Relaxed structures: Pa-3 FeS2(100) on P63mc ZnO(11-20)

1 cell of FeS2(100) on 1 of ZnO(11-20), with [001] along [0001]; the film is strained by +3.9% and −3.5% in the plane and +0.2% along its normal. The learned potential PET-MAD placed the film on the substrate, for up to three pairs of terminations. DFT then relaxed up to 6 Å on each side of the interface, with the rest of the substrate held and the rest of the film rigid, and the same atoms of each slab alone.

The interface (18 Fe, 28 O, 36 S and 28 Zn atoms), relaxed in r2SCAN+rVV10:
110
Lattice="5.2019 0 0 0 5.5981 0 0 0 60.48" pbc="T T F"
O 3.242 0.98 7.619
O 0.642 4.628 7.622
Zn 5.065 0.711 7.865
Zn 2.465 4.895 7.867
O 0.631 1.843 9.241
Zn 2.601 1.911 9.19
Zn 0 3.692 9.188
O 3.232 3.761 9.24
O 3.218 0.95 10.837
O 0.618 4.651 10.838
Zn 5.193 0.916 10.871
Zn 2.592 4.683 10.872
O 0.627 1.866 12.46
Zn 2.603 1.866 12.46
Zn 0.002 3.732 12.46
O 3.228 3.732 12.46
Zn 0.002 0.933 14.076
O 3.228 0.933 14.076
O 0.627 4.665 14.076
Zn 2.603 4.665 14.076
O 0.627 1.866 15.692
Zn 2.603 1.866 15.692
Zn 0.002 3.732 15.692
O 3.228 3.732 15.692
Zn 0.002 0.933 17.308
O 3.228 0.933 17.308
O 0.627 4.665 17.308
Zn 2.603 4.665 17.308
O 0.627 1.866 18.924
Zn 2.603 1.866 18.924
Zn 0.002 3.732 18.924
O 3.228 3.732 18.924
Zn 0.002 0.933 20.54
O 3.228 0.933 20.54
O 0.627 4.665 20.54
Zn 2.603 4.665 20.54
O 0.627 1.866 22.156
Zn 2.603 1.866 22.156
Zn 0.002 3.732 22.156
O 3.228 3.732 22.156
O 3.237 0.924 23.75
O 0.636 4.674 23.75
Zn 0.007 0.937 23.778
Zn 2.608 4.661 23.778
Zn 2.588 1.874 25.327
Zn 5.189 3.724 25.327
O 0.618 1.864 25.41
O 3.219 3.734 25.41
O 3.239 0.92 26.909
O 0.638 4.678 26.909
Zn 0.005 0.933 27.057
Zn 2.606 4.665 27.057
Zn 2.558 1.918 28.428
Zn 5.159 3.68 28.428
O 0.632 1.876 28.689
O 3.232 3.722 28.69
S 3.49 0.718 30.198
S 0.888 4.881 30.198
Fe 0.268 1.379 30.754
Fe 2.868 4.221 30.754
S 2.281 2.045 31.367
S 4.881 3.555 31.368
S 4.906 0.77 32.814
S 2.305 4.83 32.814
Fe 2.89 1.408 33.451
Fe 0.289 4.191 33.452
S 0.884 2.046 34.077
S 3.485 3.554 34.077
S 3.482 0.757 35.515
S 0.881 4.841 35.517
Fe 0.295 1.399 36.139
Fe 2.894 4.202 36.14
S 2.306 2.047 36.763
S 4.904 3.558 36.766
S 4.904 0.76 38.214
S 2.307 4.846 38.217
Fe 2.894 1.403 38.839
Fe 0.292 4.199 38.841
S 0.883 2.043 39.463
S 3.482 3.556 39.465
S 3.482 0.757 40.915
S 0.881 4.841 40.917
Fe 0.295 1.399 41.538
Fe 2.894 4.202 41.539
S 2.306 2.047 42.163
S 4.904 3.558 42.166
S 4.904 0.76 43.614
S 2.307 4.846 43.617
Fe 2.894 1.403 44.239
Fe 0.292 4.199 44.241
S 0.883 2.043 44.862
S 3.482 3.556 44.865
S 3.482 0.757 46.314
S 0.881 4.841 46.316
Fe 0.295 1.399 46.938
Fe 2.894 4.202 46.939
S 2.306 2.047 47.563
S 4.904 3.558 47.566
S 4.9 0.747 48.998
S 2.299 4.852 49.001
Fe 2.891 1.405 49.618
Fe 0.291 4.195 49.621
S 0.893 2.047 50.233
S 3.494 3.553 50.235
S 3.535 0.749 51.757
S 0.934 4.853 51.759
Fe 0.368 1.464 52.187
Fe 2.969 4.139 52.188
S 2.321 2.085 52.907
S 4.921 3.518 52.909

The strained slab of Pa-3 FeS2(100) alone (18 Fe and 36 S atoms), relaxed in r2SCAN+rVV10:
54
Lattice="5.2019 0 0 0 5.5981 0 0 0 35.84" pbc="T T F"
S 3.5 0.719 6.522
S 0.899 4.887 6.522
Fe 0.235 1.346 7.23
Fe 2.836 4.26 7.23
S 2.268 2.043 7.692
S 4.868 3.563 7.692
S 4.894 0.758 9.205
S 2.293 4.848 9.206
Fe 2.892 1.405 9.825
Fe 0.291 4.201 9.825
S 0.884 2.051 10.457
S 3.486 3.556 10.457
S 3.481 0.76 11.895
S 0.88 4.844 11.897
Fe 0.293 1.402 12.519
Fe 2.892 4.205 12.52
S 2.305 2.051 13.144
S 4.902 3.561 13.147
S 4.902 0.763 14.595
S 2.305 4.85 14.597
Fe 2.892 1.406 15.22
Fe 0.291 4.202 15.222
S 0.881 2.046 15.843
S 3.48 3.559 15.845
S 3.481 0.76 17.295
S 0.88 4.844 17.297
Fe 0.293 1.402 17.918
Fe 2.892 4.205 17.92
S 2.305 2.051 18.543
S 4.902 3.561 18.546
S 4.902 0.763 19.994
S 2.305 4.85 19.997
Fe 2.892 1.406 20.619
Fe 0.291 4.202 20.621
S 0.881 2.046 21.242
S 3.48 3.559 21.245
S 3.481 0.76 22.695
S 0.88 4.844 22.697
Fe 0.293 1.402 23.318
Fe 2.892 4.205 23.319
S 2.305 2.051 23.943
S 4.902 3.561 23.946
S 4.898 0.751 25.379
S 2.298 4.856 25.382
Fe 2.89 1.408 25.998
Fe 0.289 4.198 26.001
S 0.892 2.05 26.613
S 3.493 3.556 26.615
S 3.534 0.752 28.137
S 0.932 4.856 28.14
Fe 0.366 1.467 28.567
Fe 2.967 4.143 28.568
S 2.32 2.088 29.287
S 4.92 3.521 29.289
